Relaxed crystal structures

Ba4CaMn2MoO12 (R3m), relaxed in r2SCAN+U:
{"group": "R3m", "cell": {"a": 5.851, "c": 29.12}, "sites": [["Ba", "3a", 0, 0, 0], ["Ba", "3a", 0, 0, 0.1431], ["Ba", "3a", 0, 0, 0.4052], ["Ba", "3a", 0, 0, 0.5728], ["Ca", "3a", 0, 0, 0.2802], ["Mn", "3a", 0, 0, 0.6873], ["Mn", "3a", 0, 0, 0.7736], ["Mo", "3a", 0, 0, 0.8652], ["O", "9b", 0.147, 0.853, 0.7344], ["O", "9b", 0.158, 0.842, 0.8948], ["O", "9b", 0.1821, 0.8179, 0.3201], ["O", "9b", 0.1882, 0.8118, 0.4832]]}

Ba4Mn3MoO12 (R3m), relaxed in r2SCAN+U:
{"group": "R3m", "cell": {"a": 5.777, "c": 28.51}, "sites": [["Ba", "3a", 0, 0, 0], ["Ba", "3a", 0, 0, 0.1477], ["Ba", "3a", 0, 0, 0.4072], ["Ba", "3a", 0, 0, 0.574], ["Mn", "3a", 0, 0, 0.2852], ["Mn", "3a", 0, 0, 0.6897], ["Mn", "3a", 0, 0, 0.778], ["Mo", "3a", 0, 0, 0.8717], ["O", "9b", 0.1481, 0.8519, 0.7379], ["O", "9b", 0.1611, 0.8389, 0.9019], ["O", "9b", 0.1748, 0.8252, 0.3212], ["O", "9b", 0.1867, 0.8133, 0.4888]]}

Ba3CaMn3O9 (P-6m2), relaxed in r2SCAN+U:
{"group": "P-6m2", "cell": {"a": 5.741, "c": 7.83}, "sites": [["Ba", "1c", "1/3", "2/3", 0], ["Ba", "2i", "2/3", "1/3", 0.2454], ["Ca", "1d", "1/3", "2/3", 0.5], ["Mn", "1b", 0, 0, 0.5], ["Mn", "2g", 0, 0, 0.1664], ["O", "3j", 0.8524, 0.1476, 0], ["O", "6n", 0.1545, 0.8455, 0.3041]]}

Ba3Mn2MoO9 (R3m), relaxed in r2SCAN+U:
{"group": "R3m", "cell": {"a": 5.825, "c": 21.934}, "sites": [["Ba", "3a", 0, 0, 0.996], ["Ba", "3a", 0, 0, 0.1855], ["Ba", "3a", 0, 0, 0.7693], ["Mn", "3a", 0, 0, 0.3518], ["Mn", "3a", 0, 0, 0.4677], ["Mo", "3a", 0, 0, 0.5905], ["O", "9b", 0.8464, 0.1536, 0.4195], ["O", "9b", 0.1448, 0.8552, 0.527], ["O", "9b", 0.8409, 0.1591, 0.6314]]}

Ba3CaMn3O9 (P-6m2), relaxed in PBE+U:
{"group": "P-6m2", "cell": {"a": 5.789, "c": 7.944}, "sites": [["Ba", "1c", "1/3", "2/3", 0], ["Ba", "2i", "2/3", "1/3", 0.2428], ["Ca", "1d", "1/3", "2/3", 0.5], ["Mn", "1b", 0, 0, 0.5], ["Mn", "2g", 0, 0, 0.1663], ["O", "3j", 0.8517, 0.1483, 0], ["O", "6n", 0.1553, 0.8447, 0.3038]]}

Ba4Mn3O9 (P-6m2), relaxed in r2SCAN+U:
{"group": "P-6m2", "cell": {"a": 5.892, "c": 8.069}, "sites": [["Ba", "1c", "1/3", "2/3", 0], ["Ba", "2i", "2/3", "1/3", 0.2326], ["Ba", "1d", "1/3", "2/3", 0.5], ["Mn", "1b", 0, 0, 0.5], ["Mn", "2g", 0, 0, 0.1606], ["O", "3j", 0.8524, 0.1476, 0], ["O", "6n", 0.1472, 0.8528, 0.2949]]}
